Relaxed structures: R-3m RbTbSe2(10-14) on F-43m TaRuSb(110)

2 cells of RbTbSe2(10-14) on 3 of TaRuSb(110), with [1-210] along [1-10]; the film is strained by +3.0% and −0.7% in the plane and −0.1% along its normal. The learned potential PET-MAD placed the film on the substrate, for up to three pairs of terminations. DFT then relaxed up to 6 Å on each side of the interface, with the rest of the substrate held and the rest of the film rigid, and the same atoms of each slab alone.

The interface (12 Rb, 33 Ru, 33 Sb, 24 Se, 33 Ta and 12 Tb atoms), relaxed in r2SCAN+rVV10:
147
Lattice="4.342 0 0 0 18.4216 0 0 0 53.76" pbc="T T F"
Sb 0.003 2.966 6.703
Sb 0.003 9.106 6.703
Sb 0.003 15.247 6.703
Ru 2.176 4.646 7.015
Ta 0.002 6.138 7.015
Ru 2.176 10.786 7.015
Ta 0.002 12.279 7.015
Ru 2.176 16.927 7.015
Ta 0.002 18.419 7.015
Ta 2.173 3.086 8.986
Ta 2.173 9.227 8.986
Ta 2.173 15.367 8.986
Sb 2.171 0.018 9.11
Ru 0 1.496 9.056
Sb 2.171 6.159 9.11
Ru 0 7.636 9.056
Sb 2.171 12.3 9.11
Ru 0 13.777 9.056
Sb 0 3.068 11.198
Ru 2.171 4.607 11.232
Ta 0.002 6.13 11.244
Sb 0 9.208 11.198
Ru 2.171 10.748 11.232
Ta 0.002 12.27 11.244
Sb 0 15.349 11.198
Ru 2.171 16.888 11.232
Ta 0.002 18.411 11.244
Sb 2.171 0 13.383
Ru 0 1.535 13.383
Ta 2.171 3.07 13.383
Sb 2.171 6.141 13.383
Ru 0 7.676 13.383
Ta 2.171 9.211 13.383
Sb 2.171 12.281 13.383
Ru 0 13.816 13.383
Ta 2.171 15.351 13.383
Ta 0 0 15.554
Sb 0 3.07 15.554
Ru 2.171 4.605 15.554
Ta 0 6.141 15.554
Sb 0 9.211 15.554
Ru 2.171 10.746 15.554
Ta 0 12.281 15.554
Sb 0 15.351 15.554
Ru 2.171 16.887 15.554
Sb 2.171 0 17.725
Ru 0 1.535 17.725
Ta 2.171 3.07 17.725
Sb 2.171 6.141 17.725
Ru 0 7.676 17.725
Ta 2.171 9.211 17.725
Sb 2.171 12.281 17.725
Ru 0 13.816 17.725
Ta 2.171 15.351 17.725
Ta 0 0 19.896
Sb 0 3.07 19.896
Ru 2.171 4.605 19.896
Ta 0 6.141 19.896
Sb 0 9.211 19.896
Ru 2.171 10.746 19.896
Ta 0 12.281 19.896
Sb 0 15.351 19.896
Ru 2.171 16.887 19.896
Sb 2.171 0 22.067
Ru 0 1.535 22.067
Ta 2.171 3.07 22.067
Sb 2.171 6.141 22.067
Ru 0 7.676 22.067
Ta 2.171 9.211 22.067
Sb 2.171 12.281 22.067
Ru 0 13.816 22.067
Ta 2.171 15.351 22.067
Sb 4.333 3.06 24.242
Ru 2.164 4.59 24.236
Ta 4.341 6.139 24.231
Sb 0.016 9.222 24.211
Ru 2.185 10.747 24.22
Ta 0.014 12.274 24.221
Sb 4.337 15.353 24.246
Ru 2.164 16.902 24.247
Ta 4.33 0.007 24.253
Sb 2.178 6.231 26.338
Ru 0.01 7.699 26.347
Sb 2.135 0.039 26.399
Ta 2.142 3.117 26.441
Ta 2.206 9.242 26.395
Sb 2.2 12.271 26.389
Ru 0.022 13.761 26.376
Ta 2.167 15.321 26.441
Ru 4.308 1.569 26.479
Ru 2.132 4.783 28.43
Sb 4.306 3.297 28.473
Sb 0.109 9.124 28.546
Ru 2.289 10.767 28.543
Ta 0.077 12.189 28.521
Ru 2.105 16.896 28.488
Ta 4.272 18.301 28.54
Ta 4.315 6.222 28.705
Sb 4.29 15.182 28.669
Se 4.203 1.157 30.778
Tb 2.04 8.746 31.014
Se 3.592 11.119 30.981
Tb 2.009 17.645 31.319
Se 4.181 6.693 31.387
Rb 1.872 13.676 31.36
Rb 2.061 3.931 31.54
Se 4.147 15.98 31.886
Se 1.998 8.862 33.976
Se 1.998 18.213 34.216
Rb 4.172 11.633 34.328
Tb 4.177 6.974 34.394
Rb 4.174 2.352 34.452
Tb 4.168 16.246 34.58
Se 1.999 5.04 34.681
Se 1.995 14.279 34.744
Se 4.17 7.055 37.351
Se 4.17 16.266 37.351
Rb 1.997 0.517 37.57
Tb 1.997 5.125 37.568
Rb 1.997 9.728 37.57
Tb 1.997 14.335 37.568
Se 4.167 3.192 37.788
Se 4.167 12.402 37.788
Se 1.999 5.154 40.456
Se 1.999 14.365 40.456
Tb 4.168 3.224 40.672
Rb 4.168 7.827 40.674
Tb 4.168 12.435 40.672
Rb 4.168 17.038 40.674
Se 1.996 1.291 40.892
Se 1.996 10.502 40.892
Se 4.168 3.287 43.574
Se 4.168 12.498 43.574
Tb 1.996 1.389 43.787
Rb 1.998 5.913 43.798
Tb 1.996 10.6 43.787
Rb 1.998 15.124 43.798
Se 4.165 8.618 43.881
Se 4.165 17.829 43.881
Tb 4.163 8.537 46.626
Tb 4.163 17.748 46.626
Se 1.996 1.309 46.654
Se 1.996 10.52 46.654
Rb 4.171 4.008 47.099
Se 1.993 6.768 47.096
Rb 4.171 13.219 47.099
Se 1.993 15.979 47.096

The strained slab of R-3m RbTbSe2(10-14) alone (12 Rb, 24 Se and 12 Tb atoms), relaxed in r2SCAN+rVV10:
48
Lattice="4.342 0 0 0 18.4216 0 0 0 30.24" pbc="T T F"
Rb 2.005 4.338 7.138
Rb 2.005 13.549 7.14
Se 4.173 1.587 7.163
Se 4.175 10.797 7.163
Se 4.175 7.029 7.587
Tb 2.004 9.012 7.626
Se 4.174 16.241 7.586
Tb 2.002 18.223 7.626
Se 2.004 8.936 10.366
Se 2.003 18.148 10.366
Rb 4.176 2.426 10.459
Tb 4.175 6.95 10.462
Rb 4.177 11.635 10.46
Tb 4.175 16.161 10.461
Se 2.004 5.047 10.661
Se 2.004 14.258 10.661
Se 4.176 7.051 13.354
Se 4.176 16.261 13.354
Rb 2.004 0.512 13.573
Tb 2.004 5.12 13.57
Rb 2.004 9.723 13.573
Tb 2.004 14.331 13.57
Se 4.173 3.187 13.79
Se 4.173 12.398 13.79
Se 2.005 5.15 16.459
Se 2.005 14.361 16.459
Tb 4.175 3.219 16.675
Rb 4.175 7.822 16.677
Tb 4.175 12.43 16.675
Rb 4.175 17.033 16.677
Se 2.002 1.286 16.895
Se 2.002 10.497 16.895
Se 4.175 3.282 19.577
Se 4.175 12.493 19.577
Tb 2.003 1.385 19.79
Rb 2.005 5.908 19.801
Tb 2.003 10.595 19.79
Rb 2.005 15.119 19.801
Se 4.171 8.614 19.884
Se 4.171 17.825 19.884
Tb 4.17 8.532 22.628
Tb 4.17 17.743 22.628
Se 2.003 1.304 22.657
Se 2.003 10.515 22.657
Rb 4.178 4.004 23.101
Se 2 6.763 23.099
Rb 4.178 13.215 23.101
Se 2 15.974 23.099
